Relaxed structures from a DFT study of an adlayer of CO on Al/Co-terminated CoAl(110)

They can include metastable forms and reference structures, such as a clean host or a free molecule. Learned potentials proposed many of the starting structures, and made any amorphous part.

A slab (Al32C12Co32O12), relaxed in rev-vdW-DF2 with the first 32 atoms held:
88
Lattice="9.8332 0 0 -3.2777 9.2708 0 0 0 22.5" pbc="T T F"
Al 0 0 6
Co 2.458 0 6
Al 4.917 0 6
Co 7.375 0 6
Co -0.819 2.318 6
Al 1.639 2.318 6
Co 4.097 2.318 6
Al 6.555 2.318 6
Al -1.639 4.635 6
Co 0.819 4.635 6
Al 3.278 4.635 6
Co 5.736 4.635 6
Co -2.458 6.953 6
Al 0 6.953 6
Co 2.458 6.953 6
Al 4.917 6.953 6
Co 0.819 1.159 8.007
Al 3.278 1.159 8.007
Co 5.736 1.159 8.007
Al 8.194 1.159 8.007
Al 0 3.477 8.007
Co 2.458 3.477 8.007
Al 4.917 3.477 8.007
Co 7.375 3.477 8.007
Co -0.819 5.794 8.007
Al 1.639 5.794 8.007
Co 4.097 5.794 8.007
Al 6.555 5.794 8.007
Al -1.639 8.112 8.007
Co 0.819 8.112 8.007
Al 3.278 8.112 8.007
Co 5.736 8.112 8.007
Al 0.021 0.029 10.027
Al 4.937 0.029 10.026
Al 1.619 2.289 10.027
Co 4.069 2.338 10.01
Al 6.535 2.289 10.027
Co 8.986 2.338 10.01
Co 0.848 4.616 10.009
Co 5.764 4.615 10.009
Al -1.618 4.665 10.026
Al 3.298 4.665 10.026
Al -0.02 6.925 10.027
Al 4.896 6.924 10.027
Co 2.43 6.973 10.01
Co 7.347 6.973 10.01
Co -0.791 9.251 10.009
Co 4.126 9.251 10.009
Al 3.279 1.159 12.001
Al 8.194 1.159 12.001
Al 0.001 3.476 12.001
Co 2.459 3.477 11.993
Al 4.917 3.478 12.001
Co 7.375 3.477 11.993
Al 1.638 5.795 12.001
Al 6.557 5.795 12.001
Al -1.639 8.114 12.001
Co 0.82 8.113 11.993
Al 3.278 8.111 12.001
Co 5.736 8.112 11.993
Co 0.819 1.16 12.575
Co 5.736 1.16 12.575
Co -0.819 5.795 12.575
Co 4.097 5.795 12.575
C 2.46 3.477 13.731
C 7.376 3.478 13.731
C 0.822 8.114 13.731
C 5.737 8.112 13.731
C 1.768 0.519 13.924
C 6.657 0.479 13.924
C -0.127 1.799 13.926
C 4.819 1.841 13.925
C 0.1 5.114 13.924
C 5.047 5.158 13.924
C 3.149 6.432 13.925
C -1.735 6.478 13.925
O 2.46 3.478 14.887
O 7.376 3.478 14.887
O 0.823 8.116 14.887
O 5.737 8.112 14.887
O 2.038 0.343 15.039
O 6.913 0.284 15.038
O -0.396 1.975 15.04
O 4.564 2.037 15.04
O 0.355 4.917 15.038
O 5.318 4.983 15.038
O 2.878 6.607 15.04
O -1.99 6.675 15.04

A slab (Al32C13Co32O13), relaxed in rev-vdW-DF2 with the first 32 atoms held:
90
Lattice="9.8332 0 0 -3.2777 9.2708 0 0 0 22.5" pbc="T T F"
Al 0 0 6
Co 2.458 0 6
Al 4.917 0 6
Co 7.375 0 6
Co -0.819 2.318 6
Al 1.639 2.318 6
Co 4.097 2.318 6
Al 6.555 2.318 6
Al -1.639 4.635 6
Co 0.819 4.635 6
Al 3.278 4.635 6
Co 5.736 4.635 6
Co -2.458 6.953 6
Al 0 6.953 6
Co 2.458 6.953 6
Al 4.917 6.953 6
Co 0.819 1.159 8.007
Al 3.278 1.159 8.007
Co 5.736 1.159 8.007
Al 8.194 1.159 8.007
Al 0 3.477 8.007
Co 2.458 3.477 8.007
Al 4.917 3.477 8.007
Co 7.375 3.477 8.007
Co -0.819 5.794 8.007
Al 1.639 5.794 8.007
Co 4.097 5.794 8.007
Al 6.555 5.794 8.007
Al -1.639 8.112 8.007
Co 0.819 8.112 8.007
Al 3.278 8.112 8.007
Co 5.736 8.112 8.007
Al 4.912 0 9.993
Co -0.806 2.324 9.977
Al 1.658 2.319 9.982
Al 6.557 2.314 9.984
Al 3.277 4.636 10
Al 8.186 4.645 9.974
Co 0.824 4.667 10.041
Co 2.437 6.932 10.021
Al 4.906 6.946 9.975
Co -2.466 6.973 10.033
Al -0.016 6.96 10.014
Al -3.26 9.269 9.981
Co 4.103 9.265 9.979
Co 2.465 0.003 10.104
Co 4.111 2.314 10.099
Co 5.72 4.608 10.056
Al 8.225 1.144 11.926
Al 0.015 3.488 11.947
Al 3.288 8.103 11.94
Co 5.809 1.139 12.017
Co 0.802 1.204 12.001
Co 7.437 3.442 12
Co 2.467 3.49 12.005
Co -0.942 5.796 12.032
Co 4.049 5.821 12.036
Al 6.479 5.81 11.966
Co 0.86 8.093 12.023
Co 5.726 8.129 12.001
Al 3.301 1.164 12.206
Al 4.944 3.481 12.211
Al 1.566 5.766 12.238
Al -1.637 8.153 12.228
C -1.614 5.787 13.638
C 6.256 0.954 13.693
C 0.643 1.403 13.72
C 7.899 3.19 13.668
C 2.503 3.528 13.733
C 1.259 8.022 13.708
C 5.621 8.241 13.736
C 3.935 6 13.767
C 3.548 1.183 14.265
C 5.261 3.614 14.255
C 0.975 5.518 14.291
C -1.464 8.271 14.337
O 7.706 5.75 14.693
O 6.559 0.836 14.81
O 8.21 3.062 14.78
O 1.561 7.979 14.835
O 0.561 1.528 14.873
O 2.534 3.557 14.898
O 3.858 6.127 14.918
O 5.551 8.317 14.892
O 0.559 5.371 15.343
O 3.756 1.175 15.386
O 5.504 3.691 15.366
O -1.32 8.306 15.465
O 8.225 1.406 17.622
C 9.164 0.783 17.747

A slab (Al32C13Co32O13), relaxed in rev-vdW-DF2 with the first 32 atoms held:
90
Lattice="9.8332 0 0 -3.2777 9.2708 0 0 0 22.5" pbc="T T F"
Al 0 0 6
Co 2.458 0 6
Al 4.917 0 6
Co 7.375 0 6
Co -0.819 2.318 6
Al 1.639 2.318 6
Co 4.097 2.318 6
Al 6.555 2.318 6
Al -1.639 4.635 6
Co 0.819 4.635 6
Al 3.278 4.635 6
Co 5.736 4.635 6
Co -2.458 6.953 6
Al 0 6.953 6
Co 2.458 6.953 6
Al 4.917 6.953 6
Co 0.819 1.159 8.007
Al 3.278 1.159 8.007
Co 5.736 1.159 8.007
Al 8.194 1.159 8.007
Al 0 3.477 8.007
Co 2.458 3.477 8.007
Al 4.917 3.477 8.007
Co 7.375 3.477 8.007
Co -0.819 5.794 8.007
Al 1.639 5.794 8.007
Co 4.097 5.794 8.007
Al 6.555 5.794 8.007
Al -1.639 8.112 8.007
Co 0.819 8.112 8.007
Al 3.278 8.112 8.007
Co 5.736 8.112 8.007
Al 4.942 0.022 10.005
Al 1.614 2.295 10.006
Co 4.083 2.326 9.995
Al 6.543 2.327 10.011
Co 5.723 4.646 9.994
Al 8.181 4.605 10.005
Al 3.246 4.658 9.974
Co -2.446 6.943 9.993
Al 0.032 6.93 9.974
Al 4.929 6.984 10.005
Al -3.265 9.262 10.012
Co -0.805 9.263 9.995
Co -0.819 2.32 10.065
Co 0.805 4.615 10.082
Co 2.473 6.974 10.082
Co 4.097 9.27 10.066
Al 3.278 1.159 11.938
Al 8.194 1.16 11.908
Al 4.814 3.55 11.941
Al 6.555 5.795 11.936
Al -1.538 8.039 11.941
Co 2.43 3.472 11.978
Co -0.816 5.767 11.979
Co 4.092 5.823 11.979
Co 0.847 8.116 11.977
Al -0.013 3.458 12.165
Al 1.638 5.794 12.237
Al 3.29 8.132 12.166
Co 0.893 0.998 12.261
Co 5.663 1.319 12.257
Co 7.202 3.495 12.254
Co 5.906 8.095 12.252
C 9.269 0.413 13.497
C 7.122 1.917 13.497
C 2.62 3.395 13.703
C 4.222 5.662 13.703
C -0.951 5.931 13.703
C 0.661 8.189 13.703
C 1.692 0.877 13.822
C 4.868 1.434 13.82
C 6.827 4.205 13.817
C 6.275 7.39 13.818
C -0.133 3.295 14.213
C 3.411 8.298 14.215
C 1.635 5.79 14.368
O 9.168 0.476 14.685
O 7.221 1.85 14.685
O 1.965 0.769 14.939
O 4.596 1.539 14.938
O 2.734 3.348 14.857
O 6.636 4.43 14.935
O 4.302 5.565 14.857
O -1.034 6.031 14.856
O 6.464 7.166 14.936
O 0.552 8.234 14.857
O -0.196 3.211 15.345
O 3.476 8.385 15.346
O 1.633 5.786 15.503

A slab (Al32C14Co32O14), relaxed in rev-vdW-DF2 with the first 32 atoms held:
92
Lattice="9.8332 0 0 -3.2777 9.2708 0 0 0 22.5" pbc="T T F"
Al 0 0 6
Co 2.458 0 6
Al 4.917 0 6
Co 7.375 0 6
Co -0.819 2.318 6
Al 1.639 2.318 6
Co 4.097 2.318 6
Al 6.555 2.318 6
Al -1.639 4.635 6
Co 0.819 4.635 6
Al 3.278 4.635 6
Co 5.736 4.635 6
Co -2.458 6.953 6
Al 0 6.953 6
Co 2.458 6.953 6
Al 4.917 6.953 6
Co 0.819 1.159 8.007
Al 3.278 1.159 8.007
Co 5.736 1.159 8.007
Al 8.194 1.159 8.007
Al 0 3.477 8.007
Co 2.458 3.477 8.007
Al 4.917 3.477 8.007
Co 7.375 3.477 8.007
Co -0.819 5.794 8.007
Al 1.639 5.794 8.007
Co 4.097 5.794 8.007
Al 6.555 5.794 8.007
Al -1.639 8.112 8.007
Co 0.819 8.112 8.007
Al 3.278 8.112 8.007
Co 5.736 8.112 8.007
Al 4.879 0.001 10.05
Co 2.432 0.052 10.023
Co -0.799 2.304 10.036
Co 4.134 2.297 10.006
Al 6.567 2.295 10.008
Al 1.662 2.356 10.014
Al 3.24 4.636 10.049
Co 5.724 4.611 10.023
Al 8.194 4.601 9.991
Co 0.793 4.688 10.023
Co -2.438 6.939 10.036
Co 2.495 6.933 10.006
Al 4.928 6.93 10.008
Al 0.024 6.991 10.014
Co 4.085 9.246 10.023
Al 6.556 9.237 9.991
Al 4.786 3.541 11.919
Al 3.147 8.176 11.919
Co 0.799 1.119 12.007
Al 8.24 1.061 11.989
Al 0.188 3.466 11.996
Al 6.601 5.696 11.989
Co -0.839 5.755 12.006
Al -1.451 8.101 11.996
Al 3.221 1.286 12.062
Al 1.582 5.921 12.062
Co 7.448 3.341 12.183
Co 5.809 7.975 12.183
Co 5.765 1.295 12.271
Co 4.125 5.929 12.271
Co 2.681 3.921 13.227
Co 1.043 8.558 13.228
C 6.116 2.773 13.449
C 4.477 7.408 13.449
C 0.736 1.357 13.727
C 8.324 3.372 13.715
C -0.9 5.994 13.726
C 6.686 8.005 13.715
C 5.673 0.446 13.937
C 4.033 5.081 13.936
C 3.254 2.691 14.372
C 1.616 7.328 14.372
C 1.53 4.251 14.534
C -0.109 8.888 14.534
O 5.931 3.068 14.584
O 4.292 7.703 14.584
O 8.591 3.306 14.839
O 6.952 7.938 14.839
O 0.662 1.442 14.88
O -0.973 6.079 14.879
O 6.067 0.523 15.041
O 4.425 5.158 15.041
O 3.529 2.223 15.387
O 1.89 6.859 15.387
O 1.075 4.324 15.586
O -0.564 8.961 15.586
C 8.336 0.219 17.199
C 6.715 4.875 17.195
O 6.259 4.054 17.829
O 4.558 8.682 17.817

A slab (Al32C14Co32O14), relaxed in rev-vdW-DF2 with the first 32 atoms held:
92
Lattice="9.8332 0 0 -3.2777 9.2708 0 0 0 22.5" pbc="T T F"
Al 0 0 6
Co 2.458 0 6
Al 4.917 0 6
Co 7.375 0 6
Co -0.819 2.318 6
Al 1.639 2.318 6
Co 4.097 2.318 6
Al 6.555 2.318 6
Al -1.639 4.635 6
Co 0.819 4.635 6
Al 3.278 4.635 6
Co 5.736 4.635 6
Co -2.458 6.953 6
Al 0 6.953 6
Co 2.458 6.953 6
Al 4.917 6.953 6
Co 0.819 1.159 8.007
Al 3.278 1.159 8.007
Co 5.736 1.159 8.007
Al 8.194 1.159 8.007
Al 0 3.477 8.007
Co 2.458 3.477 8.007
Al 4.917 3.477 8.007
Co 7.375 3.477 8.007
Co -0.819 5.794 8.007
Al 1.639 5.794 8.007
Co 4.097 5.794 8.007
Al 6.555 5.794 8.007
Al -1.639 8.112 8.007
Co 0.819 8.112 8.007
Al 3.278 8.112 8.007
Co 5.736 8.112 8.007
Co 2.435 0.03 10.047
Co 7.324 0.021 9.993
Co -0.796 2.288 10.047
Co 4.148 2.297 9.993
Al 6.574 2.333 10.045
Al 1.658 2.365 10.016
Al 3.258 4.622 10.027
Al 8.163 4.588 10.022
Co 0.778 4.673 9.987
Co 5.689 4.661 10.038
Co -2.417 6.916 9.987
Co 2.505 6.928 10.038
Al 0.031 7.001 10.022
Al 4.936 6.966 10.027
Al 6.536 9.223 10.016
Al 1.62 9.255 10.045
Al 4.838 3.489 11.941
Co -0.819 5.794 11.941
Al 3.357 8.098 11.941
Al 8.258 1.014 11.999
Co 0.819 1.158 11.996
Al 3.214 1.303 12
Al 0.078 3.479 12.03
Al 1.65 5.733 11.981
Al 6.544 5.856 11.981
Al -1.716 8.11 12.03
Co 5.736 1.159 12.226
Co 4.098 5.793 12.427
Co 7.35 3.273 12.589
Co 0.846 8.314 12.59
Co 2.538 3.516 13.195
Co 5.659 8.073 13.196
C 5.366 0.05 13.682
C 0.819 1.158 13.719
C 6.106 2.267 13.682
C 6.718 4.674 13.707
C -0.819 5.794 13.683
C 1.477 6.915 13.709
C 8.476 3.054 13.944
C 3.892 4.629 13.93
C 4.303 6.96 13.927
C -0.282 8.534 13.943
C 8.308 0.029 14.324
C 3.166 2.288 14.323
C 1.54 3.972 14.61
C 6.656 7.615 14.611
O 5.952 2.382 14.842
O 6.616 4.905 14.845
O -0.819 5.793 14.839
O 1.579 6.682 14.846
O 2.243 9.207 14.842
O 0.82 1.159 14.882
O -1.063 3.003 15.059
O 4.214 4.566 15.063
O 3.981 7.024 15.06
O -0.576 8.585 15.058
O 8.009 0.51 15.324
O 3.464 1.807 15.323
O 1.239 4.118 15.706
O 6.955 7.468 15.707

A slab (Al32C14Co32O14), relaxed in rev-vdW-DF2 with the first 32 atoms held:
92
Lattice="9.8332 0 0 -3.2777 9.2708 0 0 0 22.5" pbc="T T F"
Al 0 0 6
Co 2.458 0 6
Al 4.917 0 6
Co 7.375 0 6
Co -0.819 2.318 6
Al 1.639 2.318 6
Co 4.097 2.318 6
Al 6.555 2.318 6
Al -1.639 4.635 6
Co 0.819 4.635 6
Al 3.278 4.635 6
Co 5.736 4.635 6
Co -2.458 6.953 6
Al 0 6.953 6
Co 2.458 6.953 6
Al 4.917 6.953 6
Co 0.819 1.159 8.007
Al 3.278 1.159 8.007
Co 5.736 1.159 8.007
Al 8.194 1.159 8.007
Al 0 3.477 8.007
Co 2.458 3.477 8.007
Al 4.917 3.477 8.007
Co 7.375 3.477 8.007
Co -0.819 5.794 8.007
Al 1.639 5.794 8.007
Co 4.097 5.794 8.007
Al 6.555 5.794 8.007
Al -1.639 8.112 8.007
Co 0.819 8.112 8.007
Al 3.278 8.112 8.007
Co 5.736 8.112 8.007
Co -0.821 2.338 10.006
Al 1.624 2.324 9.96
Co 4.096 2.338 10.006
Al 6.541 2.324 9.96
Al 3.272 4.639 10
Al 8.188 4.639 10
Al 0.018 6.947 9.989
Al 4.934 6.947 9.989
Co -0.835 9.246 10.032
Co 4.081 9.246 10.032
Al 1.638 9.263 9.965
Al 6.554 9.263 9.965
Co 0.817 4.635 10.086
Co 5.734 4.635 10.086
Co -2.443 6.951 10.06
Co 2.473 6.951 10.06
Al 3.255 1.143 11.912
Al 8.172 1.143 11.912
Co 0.742 1.183 11.958
Co 5.659 1.183 11.958
Co 2.43 3.384 11.988
Co 7.346 3.384 11.988
Co -0.822 5.841 11.998
Co 4.095 5.841 11.998
Co 0.909 8.088 12.001
Co 5.825 8.088 12.001
Al -0.043 3.518 12.211
Al 4.874 3.518 12.212
Al 1.661 5.747 12.193
Al 6.578 5.747 12.193
Al -1.571 8.165 12.193
Al 3.345 8.165 12.194
C 0.182 1.157 13.601
C 5.099 1.157 13.6
C 2.347 2.851 13.635
C 7.263 2.85 13.635
C -0.808 6.087 13.702
C 4.109 6.086 13.702
C 1.165 7.916 13.706
C 6.082 7.915 13.706
C -1.238 8.743 14.199
C 3.678 8.742 14.2
C 1.739 5.381 14.276
C 6.656 5.38 14.275
C -0.202 3.624 14.364
C 4.715 3.623 14.368
O -0.165 1.142 14.716
O 4.752 1.142 14.715
O 2.269 2.51 14.751
O 7.185 2.509 14.751
O -0.768 6.294 14.852
O 4.149 6.293 14.852
O 1.342 7.838 14.856
O 6.258 7.838 14.856
O -1.014 9.136 15.245
O 3.903 9.135 15.245
O 1.881 5.145 15.382
O 6.798 5.144 15.38
O -0.393 3.728 15.478
O 4.524 3.728 15.482

A slab (Al32C14Co32O14), relaxed in rev-vdW-DF2 with the first 32 atoms held:
92
Lattice="9.8332 0 0 -3.2777 9.2708 0 0 0 22.5" pbc="T T F"
Al 0 0 6
Co 2.458 0 6
Al 4.917 0 6
Co 7.375 0 6
Co -0.819 2.318 6
Al 1.639 2.318 6
Co 4.097 2.318 6
Al 6.555 2.318 6
Al -1.639 4.635 6
Co 0.819 4.635 6
Al 3.278 4.635 6
Co 5.736 4.635 6
Co -2.458 6.953 6
Al 0 6.953 6
Co 2.458 6.953 6
Al 4.917 6.953 6
Co 0.819 1.159 8.007
Al 3.278 1.159 8.007
Co 5.736 1.159 8.007
Al 8.194 1.159 8.007
Al 0 3.477 8.007
Co 2.458 3.477 8.007
Al 4.917 3.477 8.007
Co 7.375 3.477 8.007
Co -0.819 5.794 8.007
Al 1.639 5.794 8.007
Co 4.097 5.794 8.007
Al 6.555 5.794 8.007
Al -1.639 8.112 8.007
Co 0.819 8.112 8.007
Al 3.278 8.112 8.007
Co 5.736 8.112 8.007
Co 7.347 0.018 9.978
Al 1.633 2.305 9.961
Co 4.098 2.33 10.004
Al 6.537 2.345 9.968
Co 9.012 2.317 9.98
Al -1.639 4.647 9.989
Co 0.844 4.647 10.037
Al 3.294 4.633 10.008
Al 0.016 6.944 10.002
Co 2.476 6.931 10.022
Al 4.946 6.976 10.033
Al 6.532 9.24 10.041
Al 1.626 9.258 9.959
Co 5.745 4.66 10.109
Co -2.445 6.949 10.103
Co -0.853 9.231 10.059
Al 3.284 1.124 11.929
Co 5.674 1.182 11.945
Al 8.147 1.182 11.917
Al 3.304 8.132 11.944
Co 0.763 1.196 12.002
Co 2.455 3.373 11.985
Co 7.413 3.428 11.999
Al -0.005 3.493 11.965
Co -0.803 5.81 12.014
Co 4.105 5.833 12.022
Co 0.931 8.057 12.021
Al 4.917 3.505 12.206
Al 1.671 5.701 12.233
Al 6.573 5.776 12.243
Al -1.582 8.142 12.213
Co 5.766 8.238 12.608
C 2.504 2.831 13.634
C 5.376 1.186 13.655
C 0.323 1.364 13.684
C 7.598 3.092 13.696
C -0.722 5.928 13.737
C 4.074 6.175 13.722
C 1.383 7.883 13.697
C 4.524 8.962 13.713
C -1 8.746 14.1
C 6.476 7.916 14.195
C 4.834 3.661 14.322
C 1.691 5.222 14.336
C 6.633 5.48 14.312
O 2.528 2.456 14.738
O 5.18 1.16 14.799
O 0.092 1.491 14.815
O 7.683 2.859 14.832
O 1.666 7.803 14.822
O 4.204 9.224 14.809
O -0.657 6.061 14.894
O 4.053 6.402 14.867
O -0.703 9.113 15.144
O 6.609 7.97 15.344
O 4.677 3.77 15.442
O 1.756 4.876 15.417
O 6.746 5.324 15.436
C -0.469 3.378 17.427
O -0.887 2.545 18.071
